Relaxed structures from a DFT study of an adlayer of NbCp on Si-terminated NbSi2(10-12)

They can include metastable forms and reference structures, such as a clean host or a free molecule. Learned potentials proposed many of the starting structures, and made any amorphous part.

A slab (C5H5Nb28Si60), relaxed in rev-vdW-DF2 with the first 45 atoms held:
98
Lattice="14.3393 0 0 -4.658 10.7008 0 0 0 27.5" pbc="T T F"
Si 10.837 1.617 6
Si 6.56 2.243 6.037
Si -0.275 5.184 6
Si 9.787 5.81 6.037
Si 2.952 8.751 6
Si -1.325 9.377 6.037
Si 13.782 0.504 6.487
Si 2.67 4.071 6.487
Si 5.897 7.638 6.487
Nb 8.364 0.541 6.881
Si 4.105 1.081 6.863
Nb 11.592 4.108 6.881
Si 7.332 4.648 6.863
Nb 0.479 7.674 6.881
Si 10.559 8.215 6.863
Nb 0.284 2.986 7.313
Nb 3.511 6.553 7.313
Nb 6.738 10.12 7.313
Nb 1.702 0.082 7.744
Nb 4.929 3.648 7.744
Nb 8.156 7.215 7.744
Si 9.119 3.031 7.763
Si -1.993 6.598 7.763
Si 1.234 10.165 7.763
Si 12.238 1.901 8.138
Si 1.126 5.468 8.138
Si 4.353 9.035 8.138
Si 6.803 2.023 8.588
Si 2.526 2.649 8.626
Si 10.03 5.59 8.588
Si 5.753 6.216 8.626
Si -1.082 9.157 8.588
Si 8.981 9.783 8.626
Si 9.748 0.911 9.076
Si -1.364 4.478 9.076
Si 1.863 8.045 9.076
Nb 4.331 0.947 9.47
Si 0.071 1.487 9.451
Nb 7.558 4.514 9.47
Si 3.298 5.054 9.451
Nb 10.785 8.081 9.47
Si 6.525 8.621 9.451
Nb 10.589 3.393 9.901
Nb -0.523 6.96 9.901
Nb 2.704 10.526 9.901
Nb 12.003 0.493 10.318
Si 5.09 3.418 10.318
Nb 0.893 4.072 10.323
Si 8.319 6.985 10.317
Nb 4.126 7.606 10.305
Si -2.805 10.557 10.322
Si 8.223 2.304 10.725
Si 11.451 5.867 10.718
Si 0.321 9.426 10.714
Si 12.835 3.07 11.178
Si 5.968 5.982 11.222
Si 1.721 6.604 11.157
Si 4.959 10.196 11.155
Si 2.716 2.432 11.27
Si 9.182 9.568 11.268
Si 5.718 1.315 11.706
Si 8.922 4.888 11.721
Si -2.189 8.455 11.705
Nb 0.304 1.382 12.049
Nb 3.558 4.952 12.042
Nb 6.769 8.51 12.022
Si 2.53 8.998 12.006
Si 10.434 1.912 12.216
Si -0.661 5.48 12.245
Nb 3.358 0.203 12.418
Nb 6.574 3.766 12.409
Nb 9.806 7.335 12.41
Si 12.23 0.297 12.944
Nb 7.95 0.852 12.87
Nb 11.177 4.457 12.871
Nb 0.076 8.035 12.884
Si 1.167 3.888 12.951
Si 4.418 7.413 12.972
Si 4.211 2.634 13.211
Si 7.378 6.218 13.201
Si -3.671 9.776 13.221
Si 12.892 2.702 13.588
Si 8.899 3.285 13.62
Si 1.98 6.449 13.566
Si -2.206 6.873 13.62
Si 5.057 9.781 13.555
Si 0.909 10.399 13.687
Nb 2.792 8.895 14.598
H 4.652 7.094 16.378
C 3.863 7.832 16.509
H 2.007 6.577 16.578
C 2.467 7.561 16.6
C 4.044 9.238 16.644
H 4.997 9.761 16.654
C 1.781 8.798 16.77
C 2.761 9.839 16.801
H 7.222 0.198 16.938
H 0.708 8.925 16.888

A slab (C5H5Nb28Si60), relaxed in rev-vdW-DF2 with the first 45 atoms held:
98
Lattice="14.3393 0 0 -4.658 10.7008 0 0 0 27.5" pbc="T T F"
Si 10.837 1.617 6
Si 6.56 2.243 6.037
Si -0.275 5.184 6
Si 9.787 5.81 6.037
Si 2.952 8.751 6
Si -1.325 9.377 6.037
Si 13.782 0.504 6.487
Si 2.67 4.071 6.487
Si 5.897 7.638 6.487
Nb 8.364 0.541 6.881
Si 4.105 1.081 6.863
Nb 11.592 4.108 6.881
Si 7.332 4.648 6.863
Nb 0.479 7.674 6.881
Si 10.559 8.215 6.863
Nb 0.284 2.986 7.313
Nb 3.511 6.553 7.313
Nb 6.738 10.12 7.313
Nb 1.702 0.082 7.744
Nb 4.929 3.648 7.744
Nb 8.156 7.215 7.744
Si 9.119 3.031 7.763
Si -1.993 6.598 7.763
Si 1.234 10.165 7.763
Si 12.238 1.901 8.138
Si 1.126 5.468 8.138
Si 4.353 9.035 8.138
Si 6.803 2.023 8.588
Si 2.526 2.649 8.626
Si 10.03 5.59 8.588
Si 5.753 6.216 8.626
Si -1.082 9.157 8.588
Si 8.981 9.783 8.626
Si 9.748 0.911 9.076
Si -1.364 4.478 9.076
Si 1.863 8.045 9.076
Nb 4.331 0.947 9.47
Si 0.071 1.487 9.451
Nb 7.558 4.514 9.47
Si 3.298 5.054 9.451
Nb 10.785 8.081 9.47
Si 6.525 8.621 9.451
Nb 10.589 3.393 9.901
Nb -0.523 6.96 9.901
Nb 2.704 10.526 9.901
Nb 12.003 0.493 10.318
Si 5.09 3.419 10.318
Nb 0.893 4.072 10.323
Si 8.319 6.985 10.317
Nb 4.126 7.606 10.304
Si -2.806 10.556 10.321
Si 8.224 2.304 10.726
Si 11.451 5.867 10.718
Si 0.321 9.425 10.715
Si 12.836 3.071 11.178
Si 5.968 5.982 11.22
Si 1.721 6.603 11.159
Si 4.959 10.197 11.155
Si 2.716 2.432 11.27
Si 9.183 9.568 11.268
Si 5.719 1.316 11.705
Si 8.922 4.888 11.72
Si -2.188 8.455 11.706
Nb 0.304 1.382 12.049
Nb 3.559 4.953 12.042
Nb 6.77 8.51 12.021
Si 2.531 8.998 12.006
Si 10.435 1.912 12.216
Si -0.661 5.479 12.245
Nb 3.357 0.203 12.417
Nb 6.574 3.766 12.409
Nb 9.807 7.335 12.41
Si 12.232 0.297 12.944
Nb 7.95 0.851 12.872
Nb 11.177 4.457 12.871
Nb 0.077 8.034 12.886
Si 1.168 3.888 12.951
Si 4.419 7.411 12.97
Si 4.211 2.634 13.211
Si 7.378 6.218 13.2
Si -3.671 9.776 13.221
Si 12.892 2.701 13.588
Si 8.898 3.285 13.619
Si 1.992 6.461 13.571
Si -2.206 6.873 13.62
Si 5.055 9.77 13.556
Si 0.903 10.402 13.685
Nb 2.784 8.902 14.598
H 5.099 7.9 16.427
H 2.862 6.388 16.455
C 2.898 7.472 16.53
C 4.081 8.268 16.527
C 1.779 8.341 16.721
C 3.691 9.627 16.725
H 0.736 8.041 16.77
C 2.275 9.669 16.847
H 4.36 10.482 16.779
H 1.676 10.562 17.003

A slab (C5H5Nb28Si60), relaxed in rev-vdW-DF2 with the first 45 atoms held:
98
Lattice="14.3393 0 0 -4.658 10.7008 0 0 0 27.5" pbc="T T F"
Si 10.837 1.617 6
Si 6.56 2.243 6.037
Si -0.275 5.184 6
Si 9.787 5.81 6.037
Si 2.952 8.751 6
Si -1.325 9.377 6.037
Si 13.782 0.504 6.487
Si 2.67 4.071 6.487
Si 5.897 7.638 6.487
Nb 8.364 0.541 6.881
Si 4.105 1.081 6.863
Nb 11.592 4.108 6.881
Si 7.332 4.648 6.863
Nb 0.479 7.674 6.881
Si 10.559 8.215 6.863
Nb 0.284 2.986 7.313
Nb 3.511 6.553 7.313
Nb 6.738 10.12 7.313
Nb 1.702 0.082 7.744
Nb 4.929 3.648 7.744
Nb 8.156 7.215 7.744
Si 9.119 3.031 7.763
Si -1.993 6.598 7.763
Si 1.234 10.165 7.763
Si 12.238 1.901 8.138
Si 1.126 5.468 8.138
Si 4.353 9.035 8.138
Si 6.803 2.023 8.588
Si 2.526 2.649 8.626
Si 10.03 5.59 8.588
Si 5.753 6.216 8.626
Si -1.082 9.157 8.588
Si 8.981 9.783 8.626
Si 9.748 0.911 9.076
Si -1.364 4.478 9.076
Si 1.863 8.045 9.076
Nb 4.331 0.947 9.47
Si 0.071 1.487 9.451
Nb 7.558 4.514 9.47
Si 3.298 5.054 9.451
Nb 10.785 8.081 9.47
Si 6.525 8.621 9.451
Nb 10.589 3.393 9.901
Nb -0.523 6.96 9.901
Nb 2.704 10.526 9.901
Nb 12.005 0.504 10.322
Si 5.092 3.418 10.317
Nb 0.899 4.039 10.305
Si 8.307 6.989 10.322
Nb 4.117 7.627 10.319
Si -2.795 10.552 10.318
Si 8.224 2.3 10.718
Si 11.433 5.859 10.714
Si 0.338 9.438 10.726
Si 2.74 2.415 11.222
Si 12.833 3.037 11.158
Si 1.732 6.628 11.154
Si 4.95 10.203 11.178
Si 5.955 6 11.268
Si 9.17 9.565 11.27
Si 5.695 1.321 11.72
Si 8.924 4.888 11.705
Si -2.167 8.449 11.706
Nb 0.331 1.385 12.041
Nb 3.542 4.943 12.022
Si -0.697 5.432 12.006
Nb 6.758 8.516 12.05
Si 10.452 1.912 12.246
Si 2.549 9.046 12.216
Nb 3.347 0.199 12.409
Nb 6.58 3.768 12.41
Nb 9.812 7.336 12.418
Si 12.28 0.319 12.95
Nb 7.95 0.89 12.871
Nb 11.189 4.468 12.885
Si 4.344 7.431 12.944
Nb 0.065 7.986 12.87
Si 1.19 3.849 12.97
Si 4.151 2.65 13.201
Si 7.442 6.209 13.221
Si -3.674 9.768 13.21
Si -1.244 2.883 13.566
Si 8.907 3.306 13.62
Si 1.834 6.217 13.555
Si 5.008 9.836 13.588
Si 1.014 10.419 13.62
Si -2.319 6.834 13.688
Nb -0.428 5.339 14.597
H 1.156 3.287 16.37
C 0.502 4.146 16.505
H 12.808 3.213 16.641
C -0.915 4.108 16.644
C 0.914 5.506 16.597
H 1.941 5.863 16.579
C -1.386 5.44 16.802
C -0.251 6.311 16.774
H -2.421 5.739 16.945
H -0.271 7.391 16.889

A slab (C5H5Nb28Si60), relaxed in rev-vdW-DF2 with the first 45 atoms held:
98
Lattice="14.3393 0 0 -4.658 10.7008 0 0 0 27.5" pbc="T T F"
Si 10.837 1.617 6
Si 6.56 2.243 6.037
Si -0.275 5.184 6
Si 9.787 5.81 6.037
Si 2.952 8.751 6
Si -1.325 9.377 6.037
Si 13.782 0.504 6.487
Si 2.67 4.071 6.487
Si 5.897 7.638 6.487
Nb 8.364 0.541 6.881
Si 4.105 1.081 6.863
Nb 11.592 4.108 6.881
Si 7.332 4.648 6.863
Nb 0.479 7.674 6.881
Si 10.559 8.215 6.863
Nb 0.284 2.986 7.313
Nb 3.511 6.553 7.313
Nb 6.738 10.12 7.313
Nb 1.702 0.082 7.744
Nb 4.929 3.648 7.744
Nb 8.156 7.215 7.744
Si 9.119 3.031 7.763
Si -1.993 6.598 7.763
Si 1.234 10.165 7.763
Si 12.238 1.901 8.138
Si 1.126 5.468 8.138
Si 4.353 9.035 8.138
Si 6.803 2.023 8.588
Si 2.526 2.649 8.626
Si 10.03 5.59 8.588
Si 5.753 6.216 8.626
Si -1.082 9.157 8.588
Si 8.981 9.783 8.626
Si 9.748 0.911 9.076
Si -1.364 4.478 9.076
Si 1.863 8.045 9.076
Nb 4.331 0.947 9.47
Si 0.071 1.487 9.451
Nb 7.558 4.514 9.47
Si 3.298 5.054 9.451
Nb 10.785 8.081 9.47
Si 6.525 8.621 9.451
Nb 10.589 3.393 9.901
Nb -0.523 6.96 9.901
Nb 2.704 10.526 9.901
Nb 12.011 0.473 10.305
Si 5.079 3.422 10.321
Nb 0.891 4.06 10.318
Si 8.316 6.986 10.318
Nb 4.12 7.639 10.322
Si -2.793 10.552 10.317
Si 8.206 2.292 10.715
Si 11.451 5.871 10.727
Si 0.339 9.434 10.718
Si 12.844 3.063 11.155
Si 1.723 6.637 11.178
Si 9.195 9.549 11.221
Si 4.948 10.17 11.161
Si 2.728 2.433 11.268
Si 5.943 6 11.27
Si 5.697 1.321 11.706
Si 8.946 4.884 11.704
Si -2.19 8.454 11.72
Nb 0.315 1.375 12.021
Si 10.415 1.865 12.005
Nb 3.531 4.949 12.049
Nb 6.786 8.52 12.042
Si -0.678 5.479 12.216
Si 2.567 9.046 12.246
Nb 3.353 0.201 12.41
Nb 6.583 3.77 12.417
Nb 9.8 7.333 12.41
Nb 7.963 0.9 12.887
Si 1.12 3.866 12.944
Nb 11.177 4.417 12.872
Nb 0.065 8.024 12.871
Si 12.302 0.282 12.968
Si 4.397 7.454 12.95
Si 4.214 2.642 13.221
Si 7.438 6.201 13.21
Si -3.733 9.785 13.2
Si 12.946 2.642 13.556
Si 1.785 6.274 13.588
Si -2.214 6.852 13.62
Si 5.224 10.032 13.575
Si 1.021 10.439 13.62
Si 8.784 3.273 13.682
Nb 10.677 1.794 14.598
H 6.783 10.087 16.425
C 11.153 0.43 16.527
C 12.045 1.543 16.549
H 13.129 1.492 16.486
H 8.919 0.328 16.736
C 9.827 0.925 16.712
C 11.263 2.726 16.735
C 9.896 2.336 16.841
H 11.643 3.741 16.802
H 9.052 3.004 16.988

A slab (C10H10Nb29Si60), relaxed in rev-vdW-DF2 with the first 45 atoms held:
109
Lattice="14.3393 0 0 -4.658 10.7008 0 0 0 27.5" pbc="T T F"
Si 10.837 1.617 6
Si 6.56 2.243 6.037
Si -0.275 5.184 6
Si 9.787 5.81 6.037
Si 2.952 8.751 6
Si -1.325 9.377 6.037
Si 13.782 0.504 6.487
Si 2.67 4.071 6.487
Si 5.897 7.638 6.487
Nb 8.364 0.541 6.881
Si 4.105 1.081 6.863
Nb 11.592 4.108 6.881
Si 7.332 4.648 6.863
Nb 0.479 7.674 6.881
Si 10.559 8.215 6.863
Nb 0.284 2.986 7.313
Nb 3.511 6.553 7.313
Nb 6.738 10.12 7.313
Nb 1.702 0.082 7.744
Nb 4.929 3.648 7.744
Nb 8.156 7.215 7.744
Si 9.119 3.031 7.763
Si -1.993 6.598 7.763
Si 1.234 10.165 7.763
Si 12.238 1.901 8.138
Si 1.126 5.468 8.138
Si 4.353 9.035 8.138
Si 6.803 2.023 8.588
Si 2.526 2.649 8.626
Si 10.03 5.59 8.588
Si 5.753 6.216 8.626
Si -1.082 9.157 8.588
Si 8.981 9.783 8.626
Si 9.748 0.911 9.076
Si -1.364 4.478 9.076
Si 1.863 8.045 9.076
Nb 4.331 0.947 9.47
Si 0.071 1.487 9.451
Nb 7.558 4.514 9.47
Si 3.298 5.054 9.451
Nb 10.785 8.081 9.47
Si 6.525 8.621 9.451
Nb 10.589 3.393 9.901
Nb -0.523 6.96 9.901
Nb 2.704 10.526 9.901
Nb 12.004 0.497 10.329
Si 5.084 3.422 10.32
Nb 0.896 4.044 10.317
Si 8.317 6.98 10.316
Nb 4.12 7.607 10.315
Si -2.796 10.549 10.316
Si 8.22 2.305 10.728
Si 11.43 5.862 10.72
Si 0.32 9.432 10.727
Si 12.837 3.039 11.14
Si 4.96 10.19 11.136
Si 2.731 2.423 11.235
Si 5.966 5.986 11.231
Si 1.725 6.614 11.228
Si 9.182 9.563 11.273
Si 5.705 1.323 11.713
Si 8.907 4.883 11.722
Si -2.183 8.439 11.715
Nb 0.325 1.376 12.044
Nb 3.557 4.958 12.046
Si -0.705 5.437 12.019
Nb 6.777 8.505 12.014
Si 2.498 8.993 12.013
Si 10.407 1.923 12.222
Nb 3.344 0.204 12.42
Nb 6.565 3.766 12.417
Nb 9.801 7.334 12.423
Nb 7.944 0.845 12.86
Nb 11.177 4.459 12.871
Nb 0.06 7.991 12.885
Si 12.221 0.374 12.954
Si 1.192 3.939 12.99
Si 4.405 7.439 12.975
Si 4.14 2.667 13.211
Si 7.374 6.227 13.215
Si -3.664 9.773 13.222
Si 13.075 2.857 13.529
Si 5.108 9.799 13.522
Si 8.888 3.292 13.634
Si 1.892 6.415 13.742
Si -2.307 6.822 13.704
Si 0.881 10.384 13.673
Nb -0.482 5.246 14.608
Nb 2.843 9.013 14.598
H 1.222 3.243 16.322
H 12.899 2.769 16.359
H 5.361 8.634 16.396
H 8.833 0.372 16.527
C -0.962 3.739 16.474
C 0.441 3.985 16.474
C 4.296 8.827 16.503
C 3.672 10.112 16.59
C -1.635 4.971 16.71
C 0.64 5.368 16.742
H 3.456 6.766 16.657
C 3.281 7.838 16.652
H 11.629 5.112 16.771
C 2.034 8.513 16.831
C 2.281 9.91 16.799
H 1.602 5.849 16.859
C -0.64 5.981 16.887
H 1.533 10.691 16.904
H 1.062 8.053 16.965
H -0.843 7.026 17.105

A slab (C10H10Nb29Si60), relaxed in rev-vdW-DF2 with the first 45 atoms held:
109
Lattice="14.3393 0 0 -4.658 10.7008 0 0 0 27.5" pbc="T T F"
Si 10.837 1.617 6
Si 6.56 2.243 6.037
Si -0.275 5.184 6
Si 9.787 5.81 6.037
Si 2.952 8.751 6
Si -1.325 9.377 6.037
Si 13.782 0.504 6.487
Si 2.67 4.071 6.487
Si 5.897 7.638 6.487
Nb 8.364 0.541 6.881
Si 4.105 1.081 6.863
Nb 11.592 4.108 6.881
Si 7.332 4.648 6.863
Nb 0.479 7.674 6.881
Si 10.559 8.215 6.863
Nb 0.284 2.986 7.313
Nb 3.511 6.553 7.313
Nb 6.738 10.12 7.313
Nb 1.702 0.082 7.744
Nb 4.929 3.648 7.744
Nb 8.156 7.215 7.744
Si 9.119 3.031 7.763
Si -1.993 6.598 7.763
Si 1.234 10.165 7.763
Si 12.238 1.901 8.138
Si 1.126 5.468 8.138
Si 4.353 9.035 8.138
Si 6.803 2.023 8.588
Si 2.526 2.649 8.626
Si 10.03 5.59 8.588
Si 5.753 6.216 8.626
Si -1.082 9.157 8.588
Si 8.981 9.783 8.626
Si 9.748 0.911 9.076
Si -1.364 4.478 9.076
Si 1.863 8.045 9.076
Nb 4.331 0.947 9.47
Si 0.071 1.487 9.451
Nb 7.558 4.514 9.47
Si 3.298 5.054 9.451
Nb 10.785 8.081 9.47
Si 6.525 8.621 9.451
Nb 10.589 3.393 9.901
Nb -0.523 6.96 9.901
Nb 2.704 10.526 9.901
Nb 12.005 0.473 10.316
Si 5.09 3.417 10.316
Nb 0.892 4.065 10.328
Si 8.311 6.988 10.321
Nb 4.122 7.612 10.319
Si -2.797 10.546 10.314
Si 8.207 2.298 10.728
Si 11.447 5.872 10.727
Si 0.317 9.429 10.72
Si 12.845 3.053 11.132
Si 1.723 6.606 11.143
Si 5.959 5.99 11.236
Si 9.193 9.553 11.231
Si 4.953 10.182 11.229
Si 2.729 2.432 11.27
Si 5.704 1.308 11.708
Si 8.931 4.887 11.716
Si -2.204 8.45 11.722
Nb 0.326 1.373 12.014
Si 10.385 1.858 12.014
Nb 3.554 4.944 12.043
Nb 6.782 8.525 12.047
Si 2.518 9.005 12.017
Si -0.704 5.49 12.224
Nb 3.343 0.201 12.42
Nb 6.573 3.77 12.423
Nb 9.793 7.333 12.417
Nb 7.942 0.855 12.887
Nb 11.17 4.415 12.858
Nb 0.067 8.026 12.875
Si 12.303 0.308 12.978
Si 1.108 3.94 12.953
Si 4.409 7.518 12.991
Si 4.223 2.639 13.221
Si 7.371 6.232 13.21
Si -3.742 9.795 13.216
Si 13.002 2.686 13.515
Si 1.979 6.431 13.534
Si -2.224 6.857 13.635
Si 8.777 3.241 13.681
Si 5.109 9.975 13.744
Si 0.904 10.406 13.695
Nb 10.743 1.852 14.597
Nb 2.716 8.843 14.608
H 3.296 6.271 16.301
H 12.896 0.467 16.395
C 12.031 1.116 16.516
C 12.049 2.54 16.548
H 12.931 3.17 16.471
H 0.768 7.233 16.476
C 3.014 7.31 16.461
C 1.682 7.813 16.574
C 3.914 8.398 16.649
C 10.684 0.691 16.701
C 10.716 2.998 16.728
H 4.998 8.316 16.657
C 9.865 1.855 16.825
H 10.401 4.036 16.791
C 1.757 9.205 16.823
H 5.705 10.36 16.778
C 3.132 9.573 16.864
H 8.792 1.888 16.992
H 0.913 9.878 16.953
H 3.504 10.574 17.05

A slab (C10H10Nb29Si60), relaxed in rev-vdW-DF2 with the first 45 atoms held:
109
Lattice="14.3393 0 0 -4.658 10.7008 0 0 0 27.5" pbc="T T F"
Si 10.837 1.617 6
Si 6.56 2.243 6.037
Si -0.275 5.184 6
Si 9.787 5.81 6.037
Si 2.952 8.751 6
Si -1.325 9.377 6.037
Si 13.782 0.504 6.487
Si 2.67 4.071 6.487
Si 5.897 7.638 6.487
Nb 8.364 0.541 6.881
Si 4.105 1.081 6.863
Nb 11.592 4.108 6.881
Si 7.332 4.648 6.863
Nb 0.479 7.674 6.881
Si 10.559 8.215 6.863
Nb 0.284 2.986 7.313
Nb 3.511 6.553 7.313
Nb 6.738 10.12 7.313
Nb 1.702 0.082 7.744
Nb 4.929 3.648 7.744
Nb 8.156 7.215 7.744
Si 9.119 3.031 7.763
Si -1.993 6.598 7.763
Si 1.234 10.165 7.763
Si 12.238 1.901 8.138
Si 1.126 5.468 8.138
Si 4.353 9.035 8.138
Si 6.803 2.023 8.588
Si 2.526 2.649 8.626
Si 10.03 5.59 8.588
Si 5.753 6.216 8.626
Si -1.082 9.157 8.588
Si 8.981 9.783 8.626
Si 9.748 0.911 9.076
Si -1.364 4.478 9.076
Si 1.863 8.045 9.076
Nb 4.331 0.947 9.47
Si 0.071 1.487 9.451
Nb 7.558 4.514 9.47
Si 3.298 5.054 9.451
Nb 10.785 8.081 9.47
Si 6.525 8.621 9.451
Nb 10.589 3.393 9.901
Nb -0.523 6.96 9.901
Nb 2.704 10.526 9.901
Nb 12.004 0.496 10.329
Si 5.084 3.423 10.32
Nb 0.896 4.044 10.315
Si 8.318 6.98 10.318
Nb 4.12 7.608 10.316
Si -2.797 10.548 10.315
Si 8.219 2.305 10.728
Si 11.43 5.862 10.721
Si 0.32 9.433 10.726
Si 12.837 3.038 11.139
Si 4.96 10.191 11.139
Si 2.731 2.424 11.233
Si 5.968 5.987 11.231
Si 1.726 6.613 11.226
Si 9.181 9.562 11.274
Si 5.705 1.325 11.71
Si 8.908 4.883 11.722
Si -2.183 8.437 11.719
Nb 0.325 1.375 12.043
Nb 3.559 4.96 12.045
Si -0.704 5.437 12.02
Nb 6.776 8.504 12.015
Si 2.498 8.993 12.012
Si 10.407 1.922 12.222
Nb 3.341 0.205 12.418
Nb 6.564 3.766 12.416
Nb 9.804 7.333 12.425
Nb 7.942 0.845 12.86
Nb 11.176 4.457 12.871
Nb 0.062 7.989 12.885
Si 12.221 0.375 12.954
Si 1.199 3.935 12.982
Si 4.401 7.44 12.979
Si 4.138 2.668 13.21
Si 7.377 6.227 13.215
Si -3.665 9.772 13.223
Si 13.075 2.858 13.528
Si 5.108 9.795 13.527
Si 8.887 3.292 13.633
Si 1.901 6.423 13.739
Si -2.298 6.81 13.715
Si 0.873 10.389 13.664
Nb -0.457 5.23 14.608
Nb 2.832 9.036 14.599
H 1.411 3.29 16.226
H 13.127 2.642 16.304
C -0.798 3.639 16.43
C 0.586 3.975 16.413
H 8.695 0.481 16.512
H 5.317 8.787 16.463
C 4.243 8.941 16.539
C 3.569 10.204 16.583
C -1.544 4.82 16.719
C 0.701 5.359 16.724
H 3.478 6.852 16.716
C 3.264 7.918 16.687
H 6.061 0.005 16.842
H 11.715 4.889 16.804
H 1.633 5.897 16.838
C 1.989 8.547 16.823
C 2.182 9.952 16.767
C -0.612 5.884 16.913
H 1.03 8.054 16.941
H -0.873 6.907 17.169

A slab (C10H10Nb29Si60), relaxed in rev-vdW-DF2 with the first 45 atoms held:
109
Lattice="14.3393 0 0 -4.658 10.7008 0 0 0 27.5" pbc="T T F"
Si 10.837 1.617 6
Si 6.56 2.243 6.037
Si -0.275 5.184 6
Si 9.787 5.81 6.037
Si 2.952 8.751 6
Si -1.325 9.377 6.037
Si 13.782 0.504 6.487
Si 2.67 4.071 6.487
Si 5.897 7.638 6.487
Nb 8.364 0.541 6.881
Si 4.105 1.081 6.863
Nb 11.592 4.108 6.881
Si 7.332 4.648 6.863
Nb 0.479 7.674 6.881
Si 10.559 8.215 6.863
Nb 0.284 2.986 7.313
Nb 3.511 6.553 7.313
Nb 6.738 10.12 7.313
Nb 1.702 0.082 7.744
Nb 4.929 3.648 7.744
Nb 8.156 7.215 7.744
Si 9.119 3.031 7.763
Si -1.993 6.598 7.763
Si 1.234 10.165 7.763
Si 12.238 1.901 8.138
Si 1.126 5.468 8.138
Si 4.353 9.035 8.138
Si 6.803 2.023 8.588
Si 2.526 2.649 8.626
Si 10.03 5.59 8.588
Si 5.753 6.216 8.626
Si -1.082 9.157 8.588
Si 8.981 9.783 8.626
Si 9.748 0.911 9.076
Si -1.364 4.478 9.076
Si 1.863 8.045 9.076
Nb 4.331 0.947 9.47
Si 0.071 1.487 9.451
Nb 7.558 4.514 9.47
Si 3.298 5.054 9.451
Nb 10.785 8.081 9.47
Si 6.525 8.621 9.451
Nb 10.589 3.393 9.901
Nb -0.523 6.96 9.901
Nb 2.704 10.526 9.901
Nb 12.001 0.489 10.323
Si 5.074 3.415 10.3
Nb 0.882 4.067 10.319
Si 8.333 7.003 10.335
Nb 4.119 7.603 10.319
Si -2.806 10.565 10.316
Si 8.24 2.287 10.725
Si 11.457 5.859 10.72
Si 0.309 9.427 10.706
Si 6.034 5.997 11.072
Si 12.829 3.073 11.193
Si 1.726 6.586 11.158
Si 4.974 10.164 11.162
Si 2.723 2.449 11.275
Si 9.189 9.589 11.261
Si 8.936 4.912 11.647
Si 5.721 1.313 11.693
Si -2.177 8.475 11.698
Si 2.47 9.011 11.989
Nb 0.314 1.394 12.056
Nb 3.613 4.954 12.078
Nb 6.781 8.459 12.051
Si 10.449 1.909 12.203
Si -0.666 5.445 12.217
Nb 3.355 0.211 12.403
Nb 6.554 3.737 12.38
Nb 9.859 7.357 12.396
Nb 7.959 0.815 12.851
Si 1.209 3.882 12.949
Nb 11.16 4.469 12.902
Nb 0.084 8.021 12.871
Si 12.265 0.235 12.958
Si 4.329 7.479 12.998
Si 4.221 2.598 13.231
Si -3.675 9.783 13.223
Si 6.165 6.068 13.433
Si 12.802 2.619 13.602
Si 1.969 6.436 13.586
Si -2.147 6.87 13.6
Si 5.077 9.796 13.579
Si 8.788 3.129 13.682
Si 0.898 10.403 13.671
Nb 8.524 5.601 14.212
Nb 2.767 8.902 14.597
H 10.302 7.687 15.753
H 7.661 8.11 15.904
C 9.554 6.933 15.978
C 8.159 7.158 16.074
C 9.797 5.551 16.239
H 10.77 5.066 16.271
C 7.53 5.924 16.42
C 8.539 4.931 16.523
H 2.813 6.379 16.45
C 2.854 7.463 16.528
H 5.059 7.887 16.454
C 4.04 8.256 16.54
H 6.467 5.766 16.586
H 0.692 8.041 16.741
C 1.737 8.336 16.707
C 3.654 9.616 16.734
H 8.382 3.889 16.788
C 2.237 9.663 16.839
H 4.326 10.469 16.791
H 1.637 10.557 16.987
